Relaxed structures from a DFT study of CH3 adsorbed on Ru(10-15)

They can include metastable forms and reference structures, such as a clean host or a free molecule. Learned potentials proposed many of the starting structures, and made any amorphous part.

A slab (CH3Ru80), relaxed in rev-vdW-DF2 with the first 40 atoms held:
84
Lattice="12.5651 0 0 -1.1695 10.7792 0 0 0 22.5" pbc="T T F"
Ru 6.883 0.747 6
Ru 6.591 3.442 6
Ru 6.299 6.136 6
Ru 6.006 8.831 6
Ru 0.308 0.034 6.134
Ru 0.016 2.728 6.134
Ru -0.276 5.423 6.134
Ru -0.569 8.118 6.134
Ru 4.544 1.856 6.804
Ru 4.252 4.551 6.804
Ru 3.96 7.246 6.804
Ru 3.667 9.941 6.804
Ru 10.535 1.143 6.937
Ru 10.242 3.838 6.937
Ru 9.95 6.533 6.937
Ru 9.657 9.227 6.937
Ru 2.498 0.271 7.607
Ru 2.205 2.966 7.607
Ru 1.913 5.661 7.607
Ru 1.621 8.355 7.607
Ru 8.196 2.252 7.741
Ru 7.903 4.947 7.741
Ru 7.611 7.642 7.741
Ru 7.318 10.337 7.741
Ru 0.159 1.381 8.411
Ru -0.134 4.075 8.411
Ru -0.426 6.77 8.411
Ru -0.718 9.465 8.411
Ru 6.149 0.667 8.544
Ru 5.857 3.362 8.544
Ru 5.564 6.057 8.544
Ru 5.272 8.752 8.544
Ru 10.385 2.49 9.214
Ru 10.092 5.185 9.214
Ru 9.8 7.88 9.214
Ru 9.508 10.574 9.214
Ru 3.81 1.777 9.348
Ru 3.518 4.471 9.348
Ru 3.225 7.166 9.348
Ru 2.933 9.861 9.348
Ru 8.347 0.904 10.012
Ru 8.053 3.601 10.011
Ru 7.761 6.297 10.011
Ru 7.472 8.99 10.009
Ru 1.766 0.19 10.11
Ru 1.474 2.885 10.11
Ru 1.181 5.581 10.108
Ru 0.892 8.275 10.112
Ru 6.006 2.01 10.792
Ru 5.704 4.711 10.79
Ru 5.417 7.4 10.792
Ru 5.124 10.101 10.792
Ru 11.971 1.297 10.934
Ru 11.673 3.993 10.933
Ru 11.384 6.69 10.935
Ru 11.09 9.383 10.936
Ru 3.928 0.426 11.646
Ru 3.638 3.128 11.62
Ru 9.625 2.407 11.742
Ru 9.329 5.104 11.745
Ru 3.343 5.812 11.653
Ru 9.047 7.799 11.739
Ru 3.049 8.514 11.655
Ru 8.752 10.492 11.743
Ru 1.583 1.534 12.318
Ru 1.285 4.226 12.316
Ru 0.993 6.924 12.322
Ru 0.702 9.617 12.323
Ru 7.545 0.822 12.473
Ru 7.293 3.512 12.453
Ru 6.95 6.197 12.477
Ru 6.671 8.901 12.468
Ru 11.889 2.653 13.08
Ru 11.596 5.347 13.079
Ru 11.308 8.043 13.08
Ru 11.016 10.741 13.079
Ru 4.736 7.331 13.225
Ru 4.448 10.026 13.226
Ru 5.297 1.92 13.257
Ru 5.022 4.662 13.286
C 5.132 3.373 15.013
H 5.462 2.297 15.221
H 4.128 3.478 15.457
H 5.881 3.953 15.577

A slab (CH3Ru80), relaxed in rev-vdW-DF2 with the first 40 atoms held:
84
Lattice="12.5651 0 0 -1.1695 10.7792 0 0 0 22.5" pbc="T T F"
Ru 6.883 0.747 6
Ru 6.591 3.442 6
Ru 6.299 6.136 6
Ru 6.006 8.831 6
Ru 0.308 0.034 6.134
Ru 0.016 2.728 6.134
Ru -0.276 5.423 6.134
Ru -0.569 8.118 6.134
Ru 4.544 1.856 6.804
Ru 4.252 4.551 6.804
Ru 3.96 7.246 6.804
Ru 3.667 9.941 6.804
Ru 10.535 1.143 6.937
Ru 10.242 3.838 6.937
Ru 9.95 6.533 6.937
Ru 9.657 9.227 6.937
Ru 2.498 0.271 7.607
Ru 2.205 2.966 7.607
Ru 1.913 5.661 7.607
Ru 1.621 8.355 7.607
Ru 8.196 2.252 7.741
Ru 7.903 4.947 7.741
Ru 7.611 7.642 7.741
Ru 7.318 10.337 7.741
Ru 0.159 1.381 8.411
Ru -0.134 4.075 8.411
Ru -0.426 6.77 8.411
Ru -0.718 9.465 8.411
Ru 6.149 0.667 8.544
Ru 5.857 3.362 8.544
Ru 5.564 6.057 8.544
Ru 5.272 8.752 8.544
Ru 10.385 2.49 9.214
Ru 10.092 5.185 9.214
Ru 9.8 7.88 9.214
Ru 9.508 10.574 9.214
Ru 3.81 1.777 9.348
Ru 3.518 4.471 9.348
Ru 3.225 7.166 9.348
Ru 2.933 9.861 9.348
Ru 8.347 0.907 10.009
Ru 8.055 3.601 10.01
Ru 7.763 6.295 10.008
Ru 7.474 8.992 10.012
Ru 1.764 0.194 10.113
Ru 1.474 2.881 10.118
Ru 1.18 5.583 10.117
Ru 0.889 8.271 10.112
Ru 6.005 2.015 10.794
Ru 5.707 4.71 10.796
Ru 5.418 7.403 10.795
Ru 5.123 10.1 10.796
Ru 11.96 1.308 10.923
Ru 11.673 3.994 10.938
Ru 11.385 6.683 10.94
Ru 11.104 9.39 10.947
Ru 3.924 0.426 11.649
Ru 3.634 3.121 11.643
Ru 3.338 5.814 11.648
Ru 3.052 8.508 11.646
Ru 9.632 2.403 11.739
Ru 9.334 5.106 11.74
Ru 9.043 7.795 11.729
Ru 8.76 10.495 11.729
Ru 1.554 1.518 12.334
Ru 1.285 4.222 12.322
Ru 0.983 6.924 12.331
Ru 0.741 9.622 12.305
Ru 7.55 0.819 12.47
Ru 7.255 3.515 12.472
Ru 6.967 6.211 12.469
Ru 6.67 8.903 12.472
Ru 11.882 2.659 13.085
Ru 11.597 5.337 13.085
Ru 11.298 8.071 13.113
Ru 11.044 10.666 13.134
Ru 5.32 1.94 13.228
Ru 5.028 4.636 13.231
Ru 4.738 7.33 13.229
Ru 4.447 10.027 13.231
C 10.864 9.498 14.917
H 11.07 8.381 15.082
H 9.833 9.646 15.276
H -0.969 9.981 15.584

A slab (CH3Ru80), relaxed in rev-vdW-DF2 with the first 40 atoms held:
84
Lattice="12.5651 0 0 -1.1695 10.7792 0 0 0 22.5" pbc="T T F"
Ru 6.883 0.747 6
Ru 6.591 3.442 6
Ru 6.299 6.136 6
Ru 6.006 8.831 6
Ru 0.308 0.034 6.134
Ru 0.016 2.728 6.134
Ru -0.276 5.423 6.134
Ru -0.569 8.118 6.134
Ru 4.544 1.856 6.804
Ru 4.252 4.551 6.804
Ru 3.96 7.246 6.804
Ru 3.667 9.941 6.804
Ru 10.535 1.143 6.937
Ru 10.242 3.838 6.937
Ru 9.95 6.533 6.937
Ru 9.657 9.227 6.937
Ru 2.498 0.271 7.607
Ru 2.205 2.966 7.607
Ru 1.913 5.661 7.607
Ru 1.621 8.355 7.607
Ru 8.196 2.252 7.741
Ru 7.903 4.947 7.741
Ru 7.611 7.642 7.741
Ru 7.318 10.337 7.741
Ru 0.159 1.381 8.411
Ru -0.134 4.075 8.411
Ru -0.426 6.77 8.411
Ru -0.718 9.465 8.411
Ru 6.149 0.667 8.544
Ru 5.857 3.362 8.544
Ru 5.564 6.057 8.544
Ru 5.272 8.752 8.544
Ru 10.385 2.49 9.214
Ru 10.092 5.185 9.214
Ru 9.8 7.88 9.214
Ru 9.508 10.574 9.214
Ru 3.81 1.777 9.348
Ru 3.518 4.471 9.348
Ru 3.225 7.166 9.348
Ru 2.933 9.861 9.348
Ru 8.349 0.906 10.007
Ru 8.053 3.602 10.006
Ru 7.769 6.296 10.01
Ru 7.469 8.989 10.006
Ru 1.77 0.192 10.114
Ru 1.472 2.887 10.109
Ru 1.181 5.581 10.115
Ru 0.888 8.274 10.109
Ru 5.997 2.018 10.795
Ru 5.716 4.704 10.793
Ru 5.422 7.412 10.792
Ru 5.121 10.096 10.795
Ru 11.969 1.298 10.934
Ru 11.675 3.994 10.935
Ru 11.383 6.688 10.934
Ru 11.089 9.383 10.934
Ru 3.625 3.109 11.642
Ru 3.33 5.814 11.641
Ru 3.037 8.52 11.641
Ru 3.933 0.427 11.653
Ru 9.626 2.41 11.743
Ru 9.339 5.1 11.737
Ru 9.046 7.801 11.739
Ru 8.748 10.49 11.742
Ru 1.578 1.534 12.323
Ru 1.287 4.228 12.321
Ru 0.994 6.923 12.321
Ru 0.699 9.617 12.322
Ru 7.546 0.82 12.467
Ru 7.278 3.487 12.46
Ru 6.96 6.209 12.496
Ru 6.686 8.937 12.46
Ru 11.886 2.652 13.08
Ru 11.595 5.348 13.081
Ru 11.301 8.043 13.079
Ru 11.007 10.738 13.08
Ru 5.323 1.936 13.229
Ru 5.008 4.639 13.229
Ru 4.716 7.324 13.228
Ru 4.444 10.031 13.228
C 6.071 6.112 14.611
H 7.172 6.232 14.763
H 5.796 5.174 15.172
H 5.6 6.968 15.172

A slab (CH3Ru80), relaxed in rev-vdW-DF2 with the first 40 atoms held:
84
Lattice="12.5651 0 0 -1.1695 10.7792 0 0 0 22.5" pbc="T T F"
Ru 6.883 0.747 6
Ru 6.591 3.442 6
Ru 6.299 6.136 6
Ru 6.006 8.831 6
Ru 0.308 0.034 6.134
Ru 0.016 2.728 6.134
Ru -0.276 5.423 6.134
Ru -0.569 8.118 6.134
Ru 4.544 1.856 6.804
Ru 4.252 4.551 6.804
Ru 3.96 7.246 6.804
Ru 3.667 9.941 6.804
Ru 10.535 1.143 6.937
Ru 10.242 3.838 6.937
Ru 9.95 6.533 6.937
Ru 9.657 9.227 6.937
Ru 2.498 0.271 7.607
Ru 2.205 2.966 7.607
Ru 1.913 5.661 7.607
Ru 1.621 8.355 7.607
Ru 8.196 2.252 7.741
Ru 7.903 4.947 7.741
Ru 7.611 7.642 7.741
Ru 7.318 10.337 7.741
Ru 0.159 1.381 8.411
Ru -0.134 4.075 8.411
Ru -0.426 6.77 8.411
Ru -0.718 9.465 8.411
Ru 6.149 0.667 8.544
Ru 5.857 3.362 8.544
Ru 5.564 6.057 8.544
Ru 5.272 8.752 8.544
Ru 10.385 2.49 9.214
Ru 10.092 5.185 9.214
Ru 9.8 7.88 9.214
Ru 9.508 10.574 9.214
Ru 3.81 1.777 9.348
Ru 3.518 4.471 9.348
Ru 3.225 7.166 9.348
Ru 2.933 9.861 9.348
Ru 8.352 0.907 10.012
Ru 8.054 3.602 10.009
Ru 7.763 6.296 10.01
Ru 7.471 8.989 10.008
Ru 1.766 0.186 10.112
Ru 1.471 2.889 10.113
Ru 1.182 5.575 10.118
Ru 0.888 8.278 10.117
Ru 6.001 2.015 10.797
Ru 5.712 4.71 10.794
Ru 5.415 7.404 10.796
Ru 5.126 10.098 10.795
Ru 11.981 1.306 10.948
Ru 11.668 4.003 10.923
Ru 11.38 6.689 10.938
Ru 11.093 9.377 10.94
Ru 3.929 0.423 11.645
Ru 3.632 3.121 11.649
Ru 3.341 5.816 11.643
Ru 3.046 8.509 11.648
Ru 9.637 2.411 11.729
Ru 9.339 5.098 11.739
Ru 9.041 7.801 11.74
Ru 8.75 10.489 11.728
Ru 1.617 1.538 12.306
Ru 1.261 4.212 12.334
Ru 0.993 6.917 12.322
Ru 0.691 9.619 12.331
Ru 7.547 0.818 12.472
Ru 7.258 3.514 12.47
Ru 6.962 6.209 12.472
Ru 6.674 8.905 12.469
Ru 11.922 2.582 13.135
Ru 11.59 5.354 13.085
Ru 11.306 8.032 13.085
Ru 11.008 10.765 13.112
Ru 5.324 1.942 13.231
Ru 5.027 4.635 13.228
Ru 4.736 7.33 13.231
Ru 4.446 10.025 13.229
C 11.736 1.417 14.919
H 11.937 0.299 15.083
H 10.704 1.567 15.272
H -0.101 1.896 15.593

A slab (CH3Ru80), relaxed in rev-vdW-DF2 with the first 40 atoms held:
84
Lattice="12.5651 0 0 -1.1695 10.7792 0 0 0 22.5" pbc="T T F"
Ru 6.883 0.747 6
Ru 6.591 3.442 6
Ru 6.299 6.136 6
Ru 6.006 8.831 6
Ru 0.308 0.034 6.134
Ru 0.016 2.728 6.134
Ru -0.276 5.423 6.134
Ru -0.569 8.118 6.134
Ru 4.544 1.856 6.804
Ru 4.252 4.551 6.804
Ru 3.96 7.246 6.804
Ru 3.667 9.941 6.804
Ru 10.535 1.143 6.937
Ru 10.242 3.838 6.937
Ru 9.95 6.533 6.937
Ru 9.657 9.227 6.937
Ru 2.498 0.271 7.607
Ru 2.205 2.966 7.607
Ru 1.913 5.661 7.607
Ru 1.621 8.355 7.607
Ru 8.196 2.252 7.741
Ru 7.903 4.947 7.741
Ru 7.611 7.642 7.741
Ru 7.318 10.337 7.741
Ru 0.159 1.381 8.411
Ru -0.134 4.075 8.411
Ru -0.426 6.77 8.411
Ru -0.718 9.465 8.411
Ru 6.149 0.667 8.544
Ru 5.857 3.362 8.544
Ru 5.564 6.057 8.544
Ru 5.272 8.752 8.544
Ru 10.385 2.49 9.214
Ru 10.092 5.185 9.214
Ru 9.8 7.88 9.214
Ru 9.508 10.574 9.214
Ru 3.81 1.777 9.348
Ru 3.518 4.471 9.348
Ru 3.225 7.166 9.348
Ru 2.933 9.861 9.348
Ru 8.349 0.907 10.01
Ru 8.053 3.601 10.003
Ru 7.765 6.295 10.01
Ru 7.469 8.99 10.007
Ru 1.768 0.194 10.114
Ru 1.475 2.888 10.118
Ru 1.183 5.579 10.118
Ru 0.891 8.273 10.114
Ru 6.001 2.016 10.796
Ru 5.709 4.709 10.796
Ru 5.415 7.405 10.796
Ru 5.127 10.1 10.794
Ru 11.967 1.288 10.925
Ru 11.669 3.993 10.915
Ru 11.381 6.699 10.925
Ru 11.085 9.383 10.94
Ru 3.924 0.424 11.646
Ru 3.633 3.123 11.647
Ru 3.342 5.814 11.648
Ru 3.046 8.512 11.644
Ru 9.624 2.404 11.743
Ru 9.331 5.106 11.745
Ru 9.043 7.796 11.74
Ru 8.75 10.494 11.741
Ru 1.588 1.513 12.312
Ru 0.999 6.945 12.312
Ru 0.689 9.616 12.324
Ru 1.271 4.226 12.352
Ru 7.55 0.822 12.471
Ru 7.263 3.515 12.47
Ru 6.966 6.211 12.47
Ru 6.671 8.904 12.47
Ru 11.876 2.648 13.099
Ru 11.582 5.352 13.097
Ru 11.299 8.036 13.077
Ru 11.005 10.745 13.076
Ru 5.319 1.943 13.229
Ru 5.032 4.637 13.229
Ru 4.734 7.328 13.229
Ru 4.443 10.025 13.229
C 0.225 4.117 14.549
H 1.309 4.239 14.753
H -0.089 3.182 15.095
H -0.289 4.966 15.089
